Relaxed structures from a DFT study of interstitial Si in VSi2 (P6222)

They can include metastable forms and reference structures, such as a clean host or a free molecule. Learned potentials proposed many of the starting structures, and made any amorphous part.

A periodic cell (108 Si and 54 V atoms), relaxed in r2SCAN:
162
Lattice="0 0 12.6521 13.5893 0 0 -6.7947 11.7687 0" pbc="T T T"
Si 1.106 0.639 1.054
Si 5.636 0.639 1.054
Si 10.166 0.639 1.054
V -1.132 1.961 1.054
V 3.397 1.961 1.054
V 7.927 1.961 1.054
Si 1.159 3.284 1.054
Si 5.688 3.284 1.054
Si 10.218 3.284 1.054
Si -1.159 4.562 1.054
Si 3.371 4.562 1.054
Si 7.901 4.562 1.054
V -3.397 5.884 1.054
V 1.132 5.884 1.054
V 5.662 5.884 1.054
Si -1.106 7.207 1.054
Si 3.424 7.207 1.054
Si 7.953 7.207 1.054
Si -3.424 8.485 1.054
Si 1.106 8.485 1.054
Si 5.636 8.485 1.054
V -5.662 9.807 1.054
V -1.132 9.807 1.054
V 3.397 9.807 1.054
Si -3.371 11.13 1.054
Si 1.159 11.13 1.054
Si 5.688 11.13 1.054
V 2.265 0 3.163
V 6.795 0 3.163
V 11.324 0 3.163
Si 0 1.277 3.163
Si 4.53 1.277 3.163
Si 9.059 1.277 3.163
Si 2.265 2.646 3.163
Si 6.795 2.646 3.163
Si 11.324 2.646 3.163
V 0 3.923 3.163
V 4.53 3.923 3.163
V 9.059 3.923 3.163
Si -2.265 5.2 3.163
Si 2.265 5.2 3.163
Si 6.795 5.2 3.163
Si 0 6.568 3.163
Si 4.53 6.568 3.163
Si 9.059 6.568 3.163
V -2.265 7.846 3.163
V 2.265 7.846 3.163
V 6.795 7.846 3.163
Si -4.53 9.123 3.163
Si 0 9.123 3.163
Si 4.53 9.123 3.163
Si -2.265 10.491 3.163
Si 2.265 10.491 3.163
Si 6.795 10.491 3.163
Si 3.424 0.639 5.272
Si 7.953 0.639 5.272
Si 12.483 0.639 5.272
V 1.132 1.961 5.272
V 5.662 1.961 5.272
V 10.192 1.961 5.272
Si -1.159 3.284 5.272
Si 3.371 3.284 5.272
Si 7.901 3.284 5.272
Si 1.159 4.562 5.272
Si 5.688 4.562 5.272
Si 10.218 4.562 5.272
V -1.132 5.884 5.272
V 3.397 5.884 5.272
V 7.927 5.884 5.272
Si -3.424 7.207 5.272
Si 1.106 7.207 5.272
Si 5.636 7.207 5.272
Si -1.106 8.485 5.272
Si 3.424 8.485 5.272
Si 7.953 8.485 5.272
V -3.397 9.807 5.272
V 1.132 9.807 5.272
V 5.662 9.807 5.272
Si -5.688 11.13 5.272
Si -1.159 11.13 5.272
Si 3.371 11.13 5.272
Si 1.106 0.639 7.38
Si 5.636 0.639 7.38
Si 10.166 0.639 7.38
V -1.132 1.961 7.38
V 3.397 1.961 7.38
V 7.927 1.961 7.38
Si 1.159 3.284 7.38
Si 5.688 3.284 7.38
Si 10.218 3.284 7.38
Si -1.159 4.562 7.38
Si 3.371 4.562 7.38
Si 7.901 4.562 7.38
V -3.397 5.884 7.38
V 1.132 5.884 7.38
V 5.662 5.884 7.38
Si -1.106 7.207 7.38
Si 3.424 7.207 7.38
Si 7.953 7.207 7.38
Si -3.424 8.485 7.38
Si 1.106 8.485 7.38
Si 5.636 8.485 7.38
V -5.662 9.807 7.38
V -1.132 9.807 7.38
V 3.397 9.807 7.38
Si -3.371 11.13 7.38
Si 1.159 11.13 7.38
Si 5.688 11.13 7.38
V 2.265 0 9.489
V 6.795 0 9.489
V 11.324 0 9.489
Si 0 1.277 9.489
Si 4.53 1.277 9.489
Si 9.059 1.277 9.489
Si 2.265 2.646 9.489
Si 6.795 2.646 9.489
Si 11.324 2.646 9.489
V 0 3.923 9.489
V 4.53 3.923 9.489
V 9.059 3.923 9.489
Si -2.265 5.2 9.489
Si 2.265 5.2 9.489
Si 6.795 5.2 9.489
Si 0 6.568 9.489
Si 4.53 6.568 9.489
Si 9.059 6.568 9.489
V -2.265 7.846 9.489
V 2.265 7.846 9.489
V 6.795 7.846 9.489
Si -4.53 9.123 9.489
Si 0 9.123 9.489
Si 4.53 9.123 9.489
Si -2.265 10.491 9.489
Si 2.265 10.491 9.489
Si 6.795 10.491 9.489
Si 3.424 0.639 11.598
Si 7.953 0.639 11.598
Si 12.483 0.639 11.598
V 1.132 1.961 11.598
V 5.662 1.961 11.598
V 10.192 1.961 11.598
Si -1.159 3.284 11.598
Si 3.371 3.284 11.598
Si 7.901 3.284 11.598
Si 1.159 4.562 11.598
Si 5.688 4.562 11.598
Si 10.218 4.562 11.598
V -1.132 5.884 11.598
V 3.397 5.884 11.598
V 7.927 5.884 11.598
Si -3.424 7.207 11.598
Si 1.106 7.207 11.598
Si 5.636 7.207 11.598
Si -1.106 8.485 11.598
Si 3.424 8.485 11.598
Si 7.953 8.485 11.598
V -3.397 9.807 11.598
V 1.132 9.807 11.598
V 5.662 9.807 11.598
Si -5.688 11.13 11.598
Si -1.159 11.13 11.598
Si 3.371 11.13 11.598

A periodic cell (109 Si and 54 V atoms), relaxed in r2SCAN:
163
Lattice="0 0 12.6521 13.5893 0 0 -6.7947 11.7687 0" pbc="T T T"
Si 1.139 0.605 0.989
Si 5.643 0.639 1.044
V 3.403 1.966 1.043
V 12.424 1.974 0.991
Si 1.181 3.319 1.018
Si -1.17 4.574 1.041
Si 7.902 4.559 1.05
V 1.133 5.886 1.047
V 5.661 5.882 1.047
Si -1.109 7.209 1.05
Si 3.41 7.199 1.05
Si 7.964 7.194 1.041
Si 5.613 8.448 1.018
V -5.63 9.793 0.991
V 3.391 9.802 1.043
Si 1.151 11.129 1.044
Si 5.655 11.163 0.989
Si 10.152 0.637 1.053
V 7.928 1.96 1.051
Si 5.692 3.285 1.051
Si 10.21 3.29 1.052
Si 3.384 4.569 1.05
V -3.398 5.884 1.053
Si -3.417 8.478 1.052
Si 1.101 8.483 1.051
V -1.134 9.808 1.051
Si -3.359 11.131 1.053
Si 0.185 1.689 2.874
Si 6.608 10.079 2.874
Si 4.555 1.287 3.137
Si 2.239 10.481 3.137
V 2.264 0.034 3.156
V 6.794 0 3.156
Si 9.053 1.273 3.158
Si 6.801 2.647 3.159
Si 11.318 2.646 3.157
Si 2.356 2.711 3.176
V 4.539 3.931 3.162
V 9.06 3.926 3.159
V 0.002 3.996 3.156
Si -2.271 5.206 3.16
Si 2.268 5.228 3.162
Si 6.8 5.19 3.16
Si 4.526 6.54 3.162
Si -0.006 6.578 3.16
Si 9.064 6.562 3.16
V -2.267 7.842 3.159
V 2.254 7.837 3.162
V 6.791 7.772 3.156
Si -4.524 9.122 3.158
Si -0.007 9.121 3.159
Si 4.438 9.057 3.176
Si -2.259 10.495 3.158
V 4.53 11.734 3.155
Si 0 -0.001 4.217
Si 7.927 0.65 5.271
Si 3.526 0.685 5.257
V 1.161 1.944 5.277
V 5.674 1.966 5.271
V 10.126 1.996 5.277
Si -1.157 3.29 5.276
Si 3.392 3.301 5.296
Si 7.895 3.294 5.273
Si 1.165 4.565 5.275
Si 5.693 4.566 5.274
Si 10.215 4.569 5.273
V -1.136 5.885 5.274
V 3.397 5.884 5.277
V 7.93 5.884 5.274
Si -3.421 7.199 5.273
Si 1.101 7.202 5.274
Si 5.629 7.203 5.275
Si -1.101 8.474 5.273
Si 3.401 8.467 5.296
Si 7.95 8.479 5.276
V -3.332 9.773 5.277
V 1.12 9.802 5.271
V 5.633 9.824 5.277
Si -1.133 11.118 5.271
Si 3.268 11.083 5.257
Si 12.033 0.684 5.559
Si -5.239 11.085 5.559
Si 5.649 0.646 7.383
Si 10.123 0.637 7.415
Si 1.094 0.684 7.444
V -1.128 1.996 7.442
V 3.404 1.964 7.39
V 7.925 1.962 7.386
Si 1.166 3.295 7.38
Si 5.691 3.287 7.382
Si 10.212 3.3 7.392
Si -1.161 4.571 7.381
Si 3.375 4.567 7.389
Si 7.9 4.564 7.383
V -3.398 5.884 7.38
V 1.132 5.882 7.382
V 5.662 5.886 7.382
Si -1.106 7.204 7.383
Si 3.419 7.201 7.389
Si 7.955 7.197 7.381
Si -3.418 8.468 7.392
Si 1.103 8.481 7.382
Si 5.628 8.474 7.38
V -1.131 9.807 7.386
V 3.389 9.804 7.39
V 7.922 9.772 7.442
Si -3.329 11.132 7.415
Si 1.145 11.122 7.383
Si 5.7 11.084 7.444
V 6.794 0 9.494
V 11.317 0.003 9.493
Si -0.005 1.284 9.516
Si 4.535 1.276 9.492
Si 9.046 1.288 9.505
Si 2.27 2.649 9.492
Si 6.792 2.647 9.491
Si 11.306 2.657 9.504
V -0.001 3.924 9.484
V 4.529 3.921 9.488
V 9.053 3.927 9.493
Si -2.267 5.205 9.489
Si 2.266 5.202 9.486
Si 6.792 5.198 9.487
Si 0.002 6.57 9.487
Si 4.528 6.566 9.486
Si 9.061 6.563 9.489
V -2.259 7.841 9.493
V 2.265 7.847 9.488
V 6.795 7.844 9.484
Si -4.512 9.111 9.504
Si 0.002 9.121 9.491
Si 4.524 9.119 9.492
Si -2.252 10.48 9.505
Si 2.259 10.492 9.492
Si 6.799 10.484 9.516
V -4.523 11.765 9.493
Si 3.429 0.641 11.593
Si 7.951 0.638 11.599
Si 12.479 0.646 11.569
V 1.133 1.969 11.592
V 5.661 1.962 11.597
V 10.191 1.963 11.602
Si -1.16 3.305 11.582
Si 3.372 3.289 11.594
Si 7.898 3.283 11.598
Si 1.155 4.578 11.58
Si 5.688 4.558 11.594
Si 10.214 4.565 11.596
V -1.134 5.891 11.592
V 3.397 5.884 11.591
V 7.928 5.877 11.592
Si -3.421 7.203 11.596
Si 1.105 7.21 11.594
Si 5.638 7.19 11.58
Si -1.104 8.485 11.598
Si 3.421 8.479 11.594
Si 7.953 8.463 11.582
V -3.397 9.805 11.602
V 1.133 9.806 11.597
V 5.661 9.799 11.592
Si -5.685 11.122 11.569
Si -1.157 11.13 11.599
Si 3.365 11.127 11.593

A periodic cell (109 Si and 54 V atoms), relaxed in r2SCAN:
163
Lattice="0 0 12.6521 13.5893 0 0 -6.7947 11.7687 0" pbc="T T T"
Si 5.795 0.589 0.889
Si 1 3.334 0.889
Si 10.184 0.641 1.047
V 3.398 1.962 1.043
V 7.947 1.961 1.039
V 12.437 1.962 1.039
Si 10.2 3.282 1.047
Si -1.216 4.582 1.044
V 1.117 5.891 1.04
V -1.117 9.801 1.04
Si 1.216 11.11 1.044
Si 1.117 0.651 1.055
Si 5.678 3.272 1.055
Si 3.357 4.567 1.054
Si 7.892 4.558 1.05
V 5.653 5.878 1.061
V 10.175 5.884 1.05
Si -1.112 7.212 1.05
Si 3.428 7.213 1.056
Si 7.946 7.205 1.058
Si -3.427 8.479 1.056
Si 1.112 8.48 1.051
Si 5.643 8.486 1.058
V -5.653 9.814 1.061
V 3.415 9.808 1.05
Si -3.357 11.125 1.054
Si 5.698 11.134 1.05
Si 4.796 1.041 2.864
Si 1.999 2.881 2.864
V -0.047 3.966 3.148
V 0.047 11.726 3.148
V 2.299 0.019 3.186
V 11.336 0.003 3.163
Si -0.027 1.272 3.161
Si 9.071 1.271 3.154
Si 6.822 2.651 3.16
Si 11.313 2.652 3.154
V 4.496 3.904 3.185
V 9.048 3.92 3.163
Si -2.29 5.213 3.165
Si 6.789 5.201 3.159
Si 2.257 5.293 3.171
Si -0.014 6.58 3.158
Si 4.535 6.583 3.169
Si 9.048 6.563 3.163
V -2.268 7.833 3.164
V 6.795 7.846 3.169
V 2.268 7.859 3.164
Si -4.535 9.109 3.169
Si 0.014 9.112 3.158
Si 4.542 9.128 3.163
Si -2.256 10.398 3.171
Si 2.29 10.479 3.165
Si 6.801 10.49 3.159
Si 3.398 1.962 4.218
Si 7.969 0.636 5.267
Si 12.485 0.644 5.277
V 5.629 1.942 5.25
V 1.167 1.981 5.25
V 10.192 1.962 5.266
Si -1.174 3.287 5.267
Si 7.899 3.279 5.277
Si 1.082 4.615 5.264
Si 5.707 4.582 5.275
Si 10.208 4.554 5.273
V -1.145 5.888 5.271
V 3.384 5.947 5.287
V 7.919 5.876 5.273
Si -3.425 7.179 5.271
Si 1.104 7.225 5.278
Si 5.636 7.22 5.281
Si -1.103 8.466 5.278
Si 3.425 8.512 5.271
Si 7.954 8.472 5.281
V -3.383 9.745 5.287
V 1.145 9.804 5.271
V 5.671 9.816 5.273
Si -5.707 11.109 5.275
Si -1.082 11.076 5.264
Si 3.382 11.138 5.273
Si 3.495 0.291 5.572
Si 3.3 3.632 5.572
Si 1.122 0.642 7.38
Si 5.633 0.624 7.382
Si 10.171 0.644 7.377
V -1.122 1.966 7.375
V 3.398 1.962 7.393
V 7.917 1.957 7.375
Si 1.162 3.299 7.382
Si 5.673 3.281 7.38
Si 10.213 3.279 7.377
Si -1.165 4.561 7.38
Si 7.893 4.556 7.385
V 1.135 5.901 7.395
V 5.672 5.902 7.397
V 10.183 5.87 7.385
Si -1.105 7.2 7.385
Si 7.942 7.193 7.388
Si 3.435 7.267 7.392
Si -3.435 8.425 7.392
Si 1.105 8.492 7.385
Si 5.647 8.499 7.388
V -1.134 9.791 7.395
V 3.406 9.822 7.385
V 7.918 9.79 7.397
Si 1.166 11.131 7.38
Si 5.697 11.136 7.385
Si 3.408 4.724 7.546
Si -3.408 10.967 7.546
V 2.257 0.001 9.518
V 11.325 0.005 9.485
Si -0.004 1.278 9.48
Si 4.526 1.271 9.486
Si 9.062 1.281 9.478
Si 6.799 2.645 9.48
Si 11.323 2.642 9.478
Si 2.269 2.652 9.486
V -0.002 3.928 9.484
V 4.538 3.922 9.518
V 9.059 3.919 9.485
Si -2.269 5.196 9.489
Si 2.237 5.228 9.527
Si 6.793 5.196 9.498
Si -0.008 6.576 9.489
Si 4.534 6.585 9.508
Si 9.056 6.557 9.495
V -2.264 7.836 9.497
V 6.795 7.846 9.498
V 2.265 7.855 9.497
Si -4.534 9.107 9.508
Si 0.009 9.116 9.489
Si 4.533 9.135 9.495
Si -2.236 10.464 9.527
Si 2.269 10.496 9.489
Si 6.797 10.496 9.498
V 0.003 11.764 9.484
Si 3.432 0.639 11.602
Si 7.97 0.634 11.58
Si 12.489 0.638 11.59
V 1.129 1.954 11.57
V 5.666 1.969 11.569
V 10.192 1.962 11.589
Si -1.175 3.289 11.58
Si 3.363 3.284 11.602
Si 7.896 3.285 11.59
Si 1.149 4.6 11.56
Si 5.69 4.565 11.608
Si 10.207 4.564 11.593
V -1.14 5.889 11.591
V 3.394 5.889 11.604
V 7.923 5.886 11.603
Si -3.429 7.206 11.599
Si 1.104 7.218 11.598
Si 5.64 7.207 11.609
Si -1.104 8.474 11.598
Si 3.43 8.486 11.599
Si 7.949 8.485 11.609
V -3.394 9.803 11.604
V 1.141 9.802 11.591
V 5.667 9.806 11.603
Si -5.69 11.126 11.608
Si -1.149 11.092 11.56
Si 3.383 11.127 11.593
